Relaxed structures from a DFT study of the reaction Hf(NMe2)4 → Hf(NMe2)3* + NMe2* (dissociative adsorption) on bare hexagonal La2O3(0001)

They can include metastable forms and reference structures, such as a clean host or a free molecule. Learned potentials proposed many of the starting structures, and made any amorphous part.

A slab (36 La and 54 O atoms), relaxed in r2SCAN+rVV10 with the first 45 atoms held:
90
Lattice="11.7859 0 0 -5.893 10.2069 0 0 0 30" pbc="T T F"
O 1.963 1.134 6
O 5.891 1.134 6
O 9.82 1.134 6
O -0.001 4.536 6
O 3.927 4.536 6
O 7.856 4.536 6
O -1.966 7.938 6
O 1.963 7.938 6
O 5.891 7.938 6
La -0.001 2.267 6.603
La 3.928 2.267 6.603
La 7.856 2.267 6.603
La -1.965 5.67 6.603
La 1.963 5.67 6.603
La 5.892 5.67 6.603
La -3.93 9.072 6.603
La -0.001 9.072 6.603
La 3.928 9.072 6.603
O 3.926 0 8.106
O 7.855 0 8.106
O 11.784 0 8.106
O 1.962 3.402 8.106
O 5.891 3.402 8.106
O 9.819 3.402 8.106
O -0.002 6.805 8.106
O 3.926 6.805 8.106
O 7.855 6.805 8.106
La 1.96 1.131 9.585
La 5.888 1.131 9.585
La 9.817 1.131 9.585
La -0.005 4.533 9.585
La 3.924 4.533 9.585
La 7.853 4.533 9.585
La -1.969 7.936 9.585
La 1.96 7.936 9.585
La 5.888 7.936 9.585
O -0.004 2.265 10.241
O 3.924 2.265 10.241
O 7.853 2.265 10.241
O -1.968 5.668 10.241
O 1.96 5.668 10.241
O 5.889 5.668 10.241
O -3.933 9.07 10.241
O -0.004 9.07 10.241
O 3.924 9.07 10.241
O 1.96 1.131 12.027
O 5.889 1.132 12.027
O 9.817 1.13 12.027
O -0.004 4.534 12.027
O 3.924 4.533 12.028
O 7.853 4.533 12.026
O -1.968 7.936 12.027
O 1.96 7.936 12.027
O 5.888 7.936 12.026
La -0.005 2.265 12.683
La 3.924 2.265 12.683
La 7.853 2.265 12.683
La -1.968 5.668 12.683
La 1.96 5.668 12.683
La 5.888 5.667 12.683
La -3.933 9.07 12.683
La -0.004 9.069 12.683
La 3.924 9.07 12.683
O 1.959 3.4 14.161
O 5.891 3.4 14.161
O 9.817 3.396 14.161
O -0.003 6.802 14.161
O 3.925 6.8 14.162
O 7.852 6.802 14.161
O -1.969 10.202 14.161
O 1.96 10.204 14.162
O 5.89 10.203 14.161
La 1.96 1.131 15.663
La 5.889 1.131 15.663
La 9.817 1.132 15.664
La -0.003 4.533 15.663
La 3.924 4.534 15.663
La 7.852 4.533 15.663
La -1.969 7.937 15.663
La 1.959 7.936 15.664
La 5.889 7.936 15.664
O -0.004 2.265 16.266
O 3.924 2.266 16.263
O 7.852 2.265 16.266
O -1.969 5.667 16.263
O 1.96 5.667 16.266
O 5.889 5.668 16.265
O -3.933 9.07 16.266
O -0.004 9.07 16.265
O 3.924 9.07 16.264

A slab (8 C, 24 H, 1 Hf, 36 La, 4 N and 54 O atoms), relaxed in r2SCAN+rVV10 with the first 45 atoms held:
127
Lattice="11.7859 0 0 -5.893 10.2069 0 0 0 30" pbc="T T F"
O 1.963 1.134 6
O 5.891 1.134 6
O 9.82 1.134 6
O -0.001 4.536 6
O 3.927 4.536 6
O 7.856 4.536 6
O -1.966 7.938 6
O 1.963 7.938 6
O 5.891 7.938 6
La -0.001 2.267 6.603
La 3.928 2.267 6.603
La 7.856 2.267 6.603
La -1.965 5.67 6.603
La 1.963 5.67 6.603
La 5.892 5.67 6.603
La -3.93 9.072 6.603
La -0.001 9.072 6.603
La 3.928 9.072 6.603
O 3.926 0 8.106
O 7.855 0 8.106
O 11.784 0 8.106
O 1.962 3.402 8.106
O 5.891 3.402 8.106
O 9.819 3.402 8.106
O -0.002 6.805 8.106
O 3.926 6.805 8.106
O 7.855 6.805 8.106
La 1.96 1.131 9.585
La 5.888 1.131 9.585
La 9.817 1.131 9.585
La -0.005 4.533 9.585
La 3.924 4.533 9.585
La 7.853 4.533 9.585
La -1.969 7.936 9.585
La 1.96 7.936 9.585
La 5.888 7.936 9.585
O -0.004 2.265 10.241
O 3.924 2.265 10.241
O 7.853 2.265 10.241
O -1.968 5.668 10.241
O 1.96 5.668 10.241
O 5.889 5.668 10.241
O -3.933 9.07 10.241
O -0.004 9.07 10.241
O 3.924 9.07 10.241
O 1.922 1.14 12.027
O 5.899 1.092 12.027
O 9.837 1.145 12.024
O 0 4.516 12.039
O 7.834 4.539 12.036
O 3.952 4.561 12.028
O -1.956 7.949 12.034
O 1.937 7.945 12.026
O 5.893 7.911 12.024
La -0.012 2.265 12.697
La 3.924 2.265 12.666
La 7.856 2.253 12.676
La -1.971 5.669 12.664
La 1.971 5.677 12.677
La 5.893 5.675 12.7
La -3.946 9.073 12.678
La -0.002 9.063 12.696
La 3.926 9.068 12.705
O 3.804 0.077 14.136
O 5.878 3.252 14.136
O 2.091 3.459 14.134
O 9.735 3.441 14.161
O -0.007 6.718 14.165
O -3.85 6.846 14.163
O 3.88 6.889 14.197
O 5.833 10.12 14.2
O 2.067 10.204 14.204
La 2.008 1.111 15.632
La 5.882 1.186 15.637
La 3.885 4.501 15.631
La 7.918 4.487 15.631
La 0.004 4.61 15.622
La -2.037 7.906 15.633
La 9.845 1.17 15.71
La 1.904 7.946 15.716
La 5.911 7.886 15.727
O 0.04 2.334 16.023
O 5.926 5.586 16.028
O -0.089 9.086 16.04
O 3.922 2.266 16.334
O 7.852 2.256 16.319
O -1.966 5.666 16.332
O 1.968 5.666 16.307
O -3.933 9.075 16.318
O 3.916 9.075 16.513
H 0.52 1.757 18.217
H 3.692 6.393 18.209
H -5.381 10.199 18.213
H 7.66 0.415 18.301
H 5.212 5.499 18.276
H 0.207 9.806 18.306
H -1.559 3.001 18.423
H 0.103 7.345 18.431
N 5.433 7.6 18.422
N 1.87 8.502 18.436
N 10.397 0.896 18.501
Hf 3.91 9.084 18.623
C 0.063 0.876 18.689
C 4.685 6.371 18.689
C 1.216 9.774 18.741
H 1.571 6.456 18.843
H 8.756 2.151 18.908
H 7.277 6.678 18.885
C 9.843 2.143 19
C 1.065 7.415 18.967
H -4.497 8.44 18.959
C 6.681 7.56 19.17
H 0.359 0.868 19.748
H 4.537 6.197 19.765
H 1.139 9.951 19.825
H 0.825 7.557 20.03
H 10.104 2.329 20.051
H 6.506 7.505 20.256
N 3.87 9.071 20.726
H 2.9 7.195 20.823
H 10.699 0.699 21.159
C 3.309 7.966 21.478
C 4.374 10.046 21.666
H 4.062 7.483 22.123
H 2.493 8.298 22.142
H 9.469 0.214 22.329
H 5.151 9.621 22.323

A slab (8 C, 24 H, 1 Hf, 36 La, 4 N and 54 O atoms), relaxed in r2SCAN+rVV10 with the first 45 atoms held:
127
Lattice="11.7859 0 0 -5.893 10.2069 0 0 0 30" pbc="T T F"
O 1.963 1.134 6
O 5.891 1.134 6
O 9.82 1.134 6
O -0.001 4.536 6
O 3.927 4.536 6
O 7.856 4.536 6
O -1.966 7.938 6
O 1.963 7.938 6
O 5.891 7.938 6
La -0.001 2.267 6.603
La 3.928 2.267 6.603
La 7.856 2.267 6.603
La -1.965 5.67 6.603
La 1.963 5.67 6.603
La 5.892 5.67 6.603
La -3.93 9.072 6.603
La -0.001 9.072 6.603
La 3.928 9.072 6.603
O 3.926 0 8.106
O 7.855 0 8.106
O 11.784 0 8.106
O 1.962 3.402 8.106
O 5.891 3.402 8.106
O 9.819 3.402 8.106
O -0.002 6.805 8.106
O 3.926 6.805 8.106
O 7.855 6.805 8.106
La 1.96 1.131 9.585
La 5.888 1.131 9.585
La 9.817 1.131 9.585
La -0.005 4.533 9.585
La 3.924 4.533 9.585
La 7.853 4.533 9.585
La -1.969 7.936 9.585
La 1.96 7.936 9.585
La 5.888 7.936 9.585
O -0.004 2.265 10.241
O 3.924 2.265 10.241
O 7.853 2.265 10.241
O -1.968 5.668 10.241
O 1.96 5.668 10.241
O 5.889 5.668 10.241
O -3.933 9.07 10.241
O -0.004 9.07 10.241
O 3.924 9.07 10.241
O 1.921 1.142 12.025
O 5.898 1.092 12.027
O 9.837 1.147 12.024
O 0 4.516 12.033
O 7.836 4.539 12.039
O 3.951 4.562 12.027
O -1.954 7.948 12.034
O 1.937 7.945 12.023
O 5.891 7.911 12.024
La -0.011 2.268 12.696
La 3.924 2.265 12.667
La 7.855 2.251 12.677
La -1.966 5.669 12.666
La 1.968 5.678 12.678
La 5.893 5.674 12.699
La -3.945 9.074 12.676
La -0.001 9.062 12.7
La 3.922 9.07 12.706
O 3.8 0.077 14.133
O 5.878 3.253 14.13
O 2.087 3.463 14.134
O 9.747 3.445 14.165
O -0.006 6.708 14.161
O -3.855 6.855 14.16
O 3.875 6.892 14.2
O 5.836 10.113 14.202
O 2.062 10.202 14.196
La 2.008 1.11 15.638
La 5.881 1.183 15.63
La 3.88 4.503 15.632
La 7.915 4.487 15.624
La 0.002 4.606 15.634
La -2.041 7.905 15.632
La 9.853 1.174 15.716
La 1.907 7.94 15.727
La 5.909 7.892 15.712
O 0.052 2.33 16.041
O 5.925 5.594 16.016
O -0.093 9.08 16.023
O 3.925 2.268 16.329
O 7.847 2.26 16.307
O -1.972 5.667 16.33
O 1.964 5.664 16.317
O -3.941 9.075 16.32
O 3.933 9.075 16.512
H 7.618 0.401 18.21
H 5.186 5.466 18.214
H 3.662 6.357 18.199
H 0.528 1.711 18.307
H 0.19 9.741 18.28
H -5.441 10.159 18.316
N 10.352 0.927 18.438
H -1.552 3.037 18.421
H 7.302 6.641 18.435
N 1.898 8.496 18.419
N 5.395 7.55 18.495
Hf 3.944 9.077 18.622
C -0.006 0.858 18.747
C 4.65 6.303 18.681
C 1.21 9.759 18.69
H 8.729 2.212 18.837
H 0.179 7.359 18.885
H -4.485 8.342 18.907
C 9.812 2.171 18.961
H 1.699 6.469 18.958
C 6.749 7.408 19.003
C 1.241 7.435 19.169
H 4.488 6.052 19.739
H 0.184 0.844 19.831
H 1.137 9.972 19.766
H 10.055 2.314 20.024
H 6.773 7.097 20.057
H 1.281 7.615 20.254
N 3.953 9.112 20.725
H 8.725 0.695 20.82
H 5.051 7.369 21.161
C 3.289 10.16 21.476
C 4.53 8.179 21.667
H 9.884 0.489 22.136
H 2.492 9.759 22.125
H 3.764 7.727 22.319
H 5.257 8.672 22.334

A slab (8 C, 24 H, 1 Hf, 36 La, 4 N and 54 O atoms), relaxed in r2SCAN+rVV10 with the first 45 atoms held:
127
Lattice="11.7859 0 0 -5.893 10.2069 0 0 0 30" pbc="T T F"
O 1.963 1.134 6
O 5.891 1.134 6
O 9.82 1.134 6
O -0.001 4.536 6
O 3.927 4.536 6
O 7.856 4.536 6
O -1.966 7.938 6
O 1.963 7.938 6
O 5.891 7.938 6
La -0.001 2.267 6.603
La 3.928 2.267 6.603
La 7.856 2.267 6.603
La -1.965 5.67 6.603
La 1.963 5.67 6.603
La 5.892 5.67 6.603
La -3.93 9.072 6.603
La -0.001 9.072 6.603
La 3.928 9.072 6.603
O 3.926 0 8.106
O 7.855 0 8.106
O 11.784 0 8.106
O 1.962 3.402 8.106
O 5.891 3.402 8.106
O 9.819 3.402 8.106
O -0.002 6.805 8.106
O 3.926 6.805 8.106
O 7.855 6.805 8.106
La 1.96 1.131 9.585
La 5.888 1.131 9.585
La 9.817 1.131 9.585
La -0.005 4.533 9.585
La 3.924 4.533 9.585
La 7.853 4.533 9.585
La -1.969 7.936 9.585
La 1.96 7.936 9.585
La 5.888 7.936 9.585
O -0.004 2.265 10.241
O 3.924 2.265 10.241
O 7.853 2.265 10.241
O -1.968 5.668 10.241
O 1.96 5.668 10.241
O 5.889 5.668 10.241
O -3.933 9.07 10.241
O -0.004 9.07 10.241
O 3.924 9.07 10.241
O 1.912 1.123 12.003
O 5.922 1.109 12.034
O 9.829 1.147 11.981
O 0.006 4.507 12.001
O 7.84 4.517 12.017
O 5.922 7.927 12.044
O 3.932 4.579 12.06
O -1.962 7.949 12.088
O 1.916 7.939 12.065
La -0.017 2.26 12.669
La 3.914 2.258 12.67
La 7.875 2.252 12.667
La -1.963 5.636 12.664
La 1.938 5.668 12.688
La 5.91 5.678 12.696
La -3.923 9.1 12.708
La -0.021 9.094 12.732
La 3.928 9.075 12.694
O 3.838 0.205 14.021
O 8.089 0.046 14.195
O 5.888 3.322 14.189
O 1.988 3.358 14.176
O 9.808 3.368 14.185
O -0.048 6.601 14.157
O 7.928 6.678 14.168
O 5.722 10.192 14.224
O 3.906 6.931 14.251
La -1.99 7.802 15.548
La 1.995 1.177 15.649
La 5.877 1.221 15.634
La 9.822 1.166 15.655
La -0.007 4.521 15.691
La 3.913 4.532 15.668
La 7.87 4.514 15.677
La 1.912 7.912 15.668
La 5.932 7.936 15.744
O -0.076 9.089 15.698
O -3.851 9.065 15.963
O 1.971 5.644 16.246
O 5.896 5.645 16.203
O 0.007 2.265 16.275
O 3.932 2.281 16.349
O 7.857 2.265 16.318
O -1.972 5.622 16.352
O 3.881 9.068 16.72
H 0.141 0.248 18.032
H 7.43 0.321 18.059
H -0.229 7.346 18.084
H -0.058 9.737 18.084
H 4.814 5.368 18.218
N 6.026 8.349 18.344
N 1.598 8.419 18.276
H -4.148 9.728 18.263
C 0.961 9.708 18.509
H 9.266 1.365 18.607
H 1.172 6.394 18.614
H -3.864 7.442 18.628
C -5.202 9.679 18.582
C 0.693 7.37 18.703
Hf 3.798 8.513 18.664
H 3.274 4.682 18.833
H 6.533 6.363 18.828
C 6.885 7.378 19.003
C 4.146 5.314 19.084
N 3.751 6.636 19.494
C 9.616 1.24 19.639
H 0.87 9.942 19.582
H -5.236 9.966 19.645
H 10.575 1.774 19.732
H 0.347 7.501 19.74
H 4.698 4.784 19.876
N 3.842 10.052 19.999
H 6.939 7.533 20.094
H 8.883 1.765 20.27
H 2.159 5.903 20.694
C 3.01 6.597 20.74
H 2.596 7.583 20.987
C 4.237 9.901 21.384
H 11.053 0.253 21.603
H 3.645 6.285 21.584
H 4.429 8.853 21.626
H 9.357 0.063 22.075

A slab (8 C, 24 H, 1 Hf, 36 La, 4 N and 54 O atoms), relaxed in r2SCAN+rVV10 with the first 45 atoms held:
127
Lattice="11.7859 0 0 -5.893 10.2069 0 0 0 30" pbc="T T F"
O 1.963 1.134 6
O 5.892 1.134 6
O 9.82 1.134 6
O -0.001 4.536 6
O 3.927 4.536 6
O 7.856 4.536 6
O -1.966 7.938 6
O 1.963 7.938 6
O 5.892 7.938 6
La -0.001 2.267 6.603
La 3.928 2.267 6.603
La 7.856 2.267 6.603
La -1.965 5.67 6.603
La 1.963 5.67 6.603
La 5.892 5.67 6.603
La -3.93 9.072 6.603
La -0.001 9.072 6.603
La 3.928 9.072 6.603
O 3.926 0 8.106
O 7.855 0 8.106
O 11.784 0 8.106
O 1.962 3.402 8.106
O 5.891 3.402 8.106
O 9.82 3.402 8.106
O -0.002 6.805 8.106
O 3.926 6.805 8.106
O 7.855 6.805 8.106
La 1.96 1.131 9.585
La 5.888 1.131 9.585
La 9.817 1.131 9.585
La -0.005 4.533 9.585
La 3.924 4.533 9.585
La 7.853 4.533 9.585
La -1.969 7.936 9.585
La 1.96 7.936 9.585
La 5.888 7.936 9.585
O -0.004 2.265 10.241
O 3.924 2.265 10.241
O 7.853 2.265 10.241
O -1.968 5.668 10.241
O 1.96 5.668 10.241
O 5.889 5.668 10.241
O -3.933 9.07 10.241
O -0.004 9.07 10.241
O 3.924 9.07 10.241
O 1.921 1.142 12.025
O 5.899 1.092 12.029
O 9.837 1.146 12.023
O 0 4.515 12.031
O 7.837 4.538 12.038
O 3.951 4.562 12.026
O -1.954 7.948 12.037
O 1.937 7.945 12.025
O 5.89 7.912 12.023
La -0.012 2.267 12.696
La 3.923 2.266 12.667
La 7.856 2.25 12.676
La -1.966 5.668 12.664
La 1.968 5.676 12.677
La 5.893 5.675 12.696
La -3.946 9.075 12.676
La 0 9.062 12.7
La 3.923 9.07 12.705
O 3.797 0.079 14.134
O 5.878 3.258 14.133
O 2.088 3.465 14.133
O 9.747 3.443 14.162
O -0.004 6.703 14.16
O -3.86 6.853 14.162
O 3.881 6.89 14.203
O 5.838 10.113 14.2
O 2.064 10.203 14.196
La 2.009 1.109 15.638
La 5.882 1.184 15.629
La 3.881 4.504 15.632
La 7.913 4.487 15.624
La 0.003 4.607 15.634
La -2.043 7.904 15.629
La 9.853 1.174 15.717
La 1.908 7.94 15.725
La 5.908 7.889 15.712
O 0.052 2.33 16.04
O 5.925 5.594 16.026
O -0.093 9.078 16.015
O 3.926 2.268 16.331
O 7.847 2.26 16.308
O -1.973 5.667 16.328
O 1.965 5.665 16.318
O -3.94 9.074 16.32
O 3.934 9.074 16.512
H 7.615 0.407 18.204
H 5.183 5.465 18.221
H 3.66 6.356 18.218
H 0.526 1.712 18.311
H 0.187 9.745 18.263
H -5.44 10.16 18.301
N 10.351 0.925 18.436
H -1.55 3.034 18.437
H 7.301 6.64 18.427
N 1.894 8.502 18.416
N 5.394 7.549 18.501
Hf 3.943 9.074 18.623
C -0.006 0.853 18.743
C 4.651 6.302 18.693
C 1.203 9.765 18.68
H 8.73 2.208 18.844
H 0.171 7.368 18.876
H -4.483 8.342 18.899
C 9.812 2.164 18.969
H 1.69 6.475 18.953
C 6.752 7.407 18.999
C 1.232 7.442 19.163
H 0.185 0.829 19.827
H 4.497 6.052 19.753
H 1.122 9.98 19.755
H 10.054 2.299 20.033
H 6.784 7.095 20.052
H 1.27 7.621 20.249
N 3.945 9.111 20.725
H 8.696 0.68 20.819
H 5.08 7.393 21.16
C 3.261 10.146 21.476
C 4.537 8.188 21.667
H 9.844 0.479 22.146
H 2.462 9.732 22.114
H 3.778 7.715 22.312
H 5.247 8.695 22.341

A slab (8 C, 24 H, 1 Hf, 36 La, 4 N and 54 O atoms), relaxed in r2SCAN+rVV10 with the first 45 atoms held:
127
Lattice="11.7859 0 0 -5.893 10.2069 0 0 0 30" pbc="T T F"
O 1.963 1.134 6
O 5.891 1.134 6
O 9.82 1.134 6
O -0.001 4.536 6
O 3.927 4.536 6
O 7.856 4.536 6
O -1.966 7.938 6
O 1.963 7.938 6
O 5.891 7.938 6
La -0.001 2.267 6.603
La 3.928 2.267 6.603
La 7.856 2.267 6.603
La -1.965 5.67 6.603
La 1.963 5.67 6.603
La 5.892 5.67 6.603
La -3.93 9.072 6.603
La -0.001 9.072 6.603
La 3.928 9.072 6.603
O 3.926 0 8.106
O 7.855 0 8.106
O 11.784 0 8.106
O 1.962 3.402 8.106
O 5.891 3.402 8.106
O 9.819 3.402 8.106
O -0.002 6.805 8.106
O 3.926 6.805 8.106
O 7.855 6.805 8.106
La 1.96 1.131 9.585
La 5.888 1.131 9.585
La 9.817 1.131 9.585
La -0.005 4.533 9.585
La 3.924 4.533 9.585
La 7.853 4.533 9.585
La -1.969 7.936 9.585
La 1.96 7.936 9.585
La 5.888 7.936 9.585
O -0.004 2.265 10.241
O 3.924 2.265 10.241
O 7.853 2.265 10.241
O -1.968 5.668 10.241
O 1.96 5.668 10.241
O 5.889 5.668 10.241
O -3.933 9.07 10.241
O -0.004 9.07 10.241
O 3.924 9.07 10.241
O 9.88 1.136 12
O 1.875 1.155 12.015
O -0.022 4.506 12.041
O 7.85 4.55 12.028
O 3.955 4.57 11.993
O 5.9 7.889 11.998
O 5.891 1.108 12.122
O -1.951 7.928 12.118
O 1.93 7.956 12.059
La -0.029 2.286 12.715
La 3.871 2.289 12.681
La 7.905 2.252 12.655
La -1.963 5.642 12.718
La 1.967 5.662 12.684
La 5.898 5.655 12.652
La -3.938 9.082 12.701
La 3.942 9.052 12.694
La -0.002 9.066 12.762
O 3.593 0.274 14.121
O 9.695 3.385 14.079
O 8.225 0.083 14.167
O 5.868 3.372 14.209
O 2.153 3.618 14.197
O 0.16 6.573 14.248
O 7.736 6.815 14.223
O 5.793 9.818 14.291
O 3.802 6.842 14.373
O -0.03 9.231 15.305
La 9.757 1.153 15.616
La 5.871 1.32 15.578
La 7.834 4.498 15.64
O 0.054 2.168 15.716
La 0.032 4.476 15.664
La 6.107 7.829 15.662
La 1.843 7.866 15.716
La 2.089 1.031 15.755
La 3.911 4.561 15.758
La -1.786 7.813 15.956
O -2.001 5.546 16.175
O 7.84 2.284 16.309
O 5.917 5.631 16.324
O 3.959 2.283 16.423
O -3.798 8.976 16.437
O 2 5.581 16.727
N 3.481 9.394 17.209
O 0.132 7.407 17.375
H 5.567 9.824 17.362
H 1.403 9.65 17.633
C 4.724 9.412 17.957
C 2.379 9.651 18.142
H 0.68 2.02 18.225
H 2.041 3.166 18.161
H -1.594 2.819 18.279
N 0.128 4.06 18.32
H 5.062 8.425 18.333
H 8.355 0.433 18.622
C 1.06 2.982 18.614
H 3.707 4.735 18.623
Hf 0.913 6.056 18.573
H -1.892 4.528 18.657
C -1.194 3.705 18.81
H 4.684 10.059 18.847
H 4.701 6.17 18.937
H 2.3 8.899 18.94
H -1.491 8.123 19.202
C 3.896 5.535 19.346
N 2.684 6.264 19.649
H 1.218 2.84 19.695
H -1.189 3.449 19.879
N -0.375 6.609 20.104
C -1.478 7.535 20.124
H 4.304 5.045 20.244
H -2.452 7.026 20.224
H 3.695 7.866 20.613
C 2.896 7.126 20.792
H 1.982 7.672 21.034
H -1.408 8.241 20.967
H 0.547 5.178 21.342
C -0.283 5.894 21.36
H -1.204 5.332 21.587
H 3.196 6.552 21.683
H -0.107 6.573 22.21

A slab (8 C, 24 H, 1 Hf, 36 La, 4 N and 54 O atoms), relaxed in r2SCAN+rVV10 with the first 45 atoms held:
127
Lattice="11.7859 0 0 -5.893 10.2069 0 0 0 30" pbc="T T F"
O 1.963 1.134 6
O 5.891 1.134 6
O 9.82 1.134 6
O -0.001 4.536 6
O 3.927 4.536 6
O 7.856 4.536 6
O -1.966 7.938 6
O 1.963 7.938 6
O 5.891 7.938 6
La -0.001 2.267 6.603
La 3.928 2.267 6.603
La 7.856 2.267 6.603
La -1.965 5.67 6.603
La 1.963 5.67 6.603
La 5.892 5.67 6.603
La -3.93 9.072 6.603
La -0.001 9.072 6.603
La 3.928 9.072 6.603
O 3.926 0 8.106
O 7.855 0 8.106
O 11.784 0 8.106
O 1.962 3.402 8.106
O 5.891 3.402 8.106
O 9.819 3.402 8.106
O -0.002 6.805 8.106
O 3.926 6.805 8.106
O 7.855 6.805 8.106
La 1.96 1.131 9.585
La 5.888 1.131 9.585
La 9.817 1.131 9.585
La -0.005 4.533 9.585
La 3.924 4.533 9.585
La 7.853 4.533 9.585
La -1.969 7.936 9.585
La 1.96 7.936 9.585
La 5.888 7.936 9.585
O -0.004 2.265 10.241
O 3.924 2.265 10.241
O 7.853 2.265 10.241
O -1.968 5.668 10.241
O 1.96 5.668 10.241
O 5.889 5.668 10.241
O -3.933 9.07 10.241
O -0.004 9.07 10.241
O 3.924 9.07 10.241
O 9.881 1.136 12
O 1.875 1.155 12.015
O -0.023 4.506 12.039
O 7.85 4.549 12.026
O 3.955 4.571 11.994
O 5.901 7.888 11.998
O 5.891 1.108 12.119
O -1.951 7.928 12.117
O 1.931 7.957 12.059
La -0.028 2.287 12.717
La 3.871 2.289 12.681
La 7.904 2.252 12.654
La -1.963 5.643 12.717
La 1.965 5.663 12.684
La 5.898 5.654 12.651
La -3.937 9.083 12.7
La 3.943 9.053 12.695
La -0.001 9.066 12.763
O 3.592 0.275 14.118
O 9.69 3.382 14.08
O 8.225 0.084 14.165
O 5.868 3.369 14.207
O 2.151 3.618 14.193
O 0.158 6.572 14.245
O 7.741 6.813 14.225
O 5.796 9.815 14.289
O 3.799 6.844 14.375
O -0.03 9.229 15.303
La 9.755 1.151 15.615
La 5.87 1.317 15.58
La 7.834 4.494 15.64
O 0.053 2.166 15.705
La 0.031 4.473 15.662
La 6.109 7.826 15.66
La 1.844 7.863 15.716
La 2.088 1.027 15.755
La 3.911 4.558 15.756
La -1.787 7.807 15.954
O -2.001 5.541 16.176
O 7.838 2.28 16.309
O 5.916 5.628 16.32
O 3.957 2.28 16.42
O -3.798 8.973 16.436
O 2 5.572 16.726
N 3.479 9.392 17.208
O 0.132 7.399 17.37
H 5.568 9.814 17.358
H 1.402 9.647 17.633
C 4.723 9.408 17.955
C 2.378 9.651 18.142
H 0.687 2.011 18.22
H 2.048 3.159 18.159
H -1.587 2.808 18.277
N 0.133 4.051 18.32
H 5.055 8.421 18.336
H 8.353 0.435 18.619
C 1.066 2.973 18.611
H 3.722 4.755 18.613
Hf 0.913 6.051 18.571
H -1.887 4.516 18.661
C -1.187 3.694 18.81
H 4.686 10.06 18.842
H 2.3 8.902 18.942
H 4.718 6.178 18.973
H -1.514 8.099 19.186
C 3.901 5.542 19.353
N 2.686 6.274 19.641
H 1.224 2.829 19.691
H -1.18 3.432 19.878
N -0.386 6.597 20.095
C -1.501 7.509 20.106
H -2.471 6.989 20.196
H 4.286 5.035 20.252
H 3.687 7.87 20.625
C 2.884 7.13 20.792
H 1.968 7.676 21.025
H -1.447 8.216 20.951
H 0.543 5.178 21.342
C -0.294 5.886 21.354
H -1.21 5.315 21.576
H 3.172 6.551 21.683
H -0.13 6.569 22.203

A slab (8 C, 24 H, 1 Hf, 36 La, 4 N and 54 O atoms), relaxed in r2SCAN+rVV10 with the first 45 atoms held:
127
Lattice="11.7859 0 0 -5.893 10.2069 0 0 0 30" pbc="T T F"
O 1.963 1.134 6
O 5.891 1.134 6
O 9.82 1.134 6
O -0.001 4.536 6
O 3.927 4.536 6
O 7.856 4.536 6
O -1.966 7.938 6
O 1.963 7.938 6
O 5.891 7.938 6
La -0.001 2.267 6.603
La 3.928 2.267 6.603
La 7.856 2.267 6.603
La -1.965 5.67 6.603
La 1.963 5.67 6.603
La 5.892 5.67 6.603
La -3.93 9.072 6.603
La -0.001 9.072 6.603
La 3.928 9.072 6.603
O 3.926 0 8.106
O 7.855 0 8.106
O 11.784 0 8.106
O 1.962 3.402 8.106
O 5.891 3.402 8.106
O 9.819 3.402 8.106
O -0.002 6.805 8.106
O 3.926 6.805 8.106
O 7.855 6.805 8.106
La 1.96 1.131 9.585
La 5.888 1.131 9.585
La 9.817 1.131 9.585
La -0.005 4.533 9.585
La 3.924 4.533 9.585
La 7.853 4.533 9.585
La -1.969 7.936 9.585
La 1.96 7.936 9.585
La 5.888 7.936 9.585
O -0.004 2.265 10.241
O 3.924 2.265 10.241
O 7.853 2.265 10.241
O -1.968 5.668 10.241
O 1.96 5.668 10.241
O 5.889 5.668 10.241
O -3.933 9.07 10.241
O -0.004 9.07 10.241
O 3.924 9.07 10.241
O 9.882 1.135 11.994
O 1.876 1.157 12.022
O -0.025 4.505 12.042
O 3.96 4.566 11.994
O 7.848 4.553 12.035
O 5.897 7.894 11.996
O 5.887 1.101 12.108
O -1.948 7.926 12.118
O 1.932 7.959 12.059
La 7.9 2.247 12.648
La -0.031 2.289 12.719
La 3.875 2.286 12.682
La -1.962 5.642 12.718
La 1.97 5.659 12.681
La 5.895 5.665 12.654
La -3.939 9.08 12.702
La 3.942 9.058 12.692
La 0 9.066 12.759
O 3.605 0.264 14.128
O 9.679 3.349 14.076
O 8.223 0.09 14.163
O 5.877 3.341 14.208
O 2.155 3.615 14.202
O 0.169 6.584 14.221
O 7.729 6.847 14.209
O 5.799 9.841 14.297
O 3.799 6.85 14.351
O -0.015 9.229 15.339
La 9.753 1.171 15.613
La 5.866 1.309 15.597
La 7.822 4.478 15.61
La 2.074 1.04 15.745
La 0.042 4.526 15.696
La 6.096 7.839 15.671
La 1.855 7.851 15.683
O 0.046 2.208 15.754
La 3.907 4.548 15.773
La -1.801 7.819 15.918
O -2.029 5.548 16.114
O 7.838 2.273 16.342
O 5.925 5.627 16.285
O 3.945 2.271 16.433
O -3.806 8.984 16.436
O 2.042 5.601 16.713
N 3.561 9.342 17.213
H 5.606 9.957 17.192
O 0.106 7.256 17.285
H 1.502 9.294 17.819
C 4.82 9.601 17.886
H 4.094 6.766 18.138
C 2.514 9.409 18.236
H 0.607 2.093 18.252
H 1.976 3.232 18.327
H -1.666 2.895 18.354
N 0.059 4.13 18.38
H 5.257 8.735 18.42
H 10.638 0.189 18.649
H -1.973 4.617 18.612
Hf 0.941 6.055 18.619
H 8.396 0.179 18.748
C 0.966 3.034 18.702
C -1.28 3.808 18.844
H 4.722 5.295 18.905
H -1.863 6.838 19.025
H 2.613 8.639 19.022
C 4.124 6.208 19.079
N 2.793 5.915 19.527
H 1.044 2.859 19.786
H 4.693 6.812 19.806
H -1.312 3.624 19.928
C -1.51 7.212 19.992
H -1.673 8.304 20.003
N -0.121 6.868 20.209
H 3.371 4.217 20.657
C 2.808 5.159 20.763
H -2.168 6.78 20.762
H 1.789 4.901 21.076
C 0.319 7.373 21.49
H 3.265 5.719 21.595
H 1.386 7.201 21.629
H 0.144 8.458 21.575
H -0.217 6.902 22.33
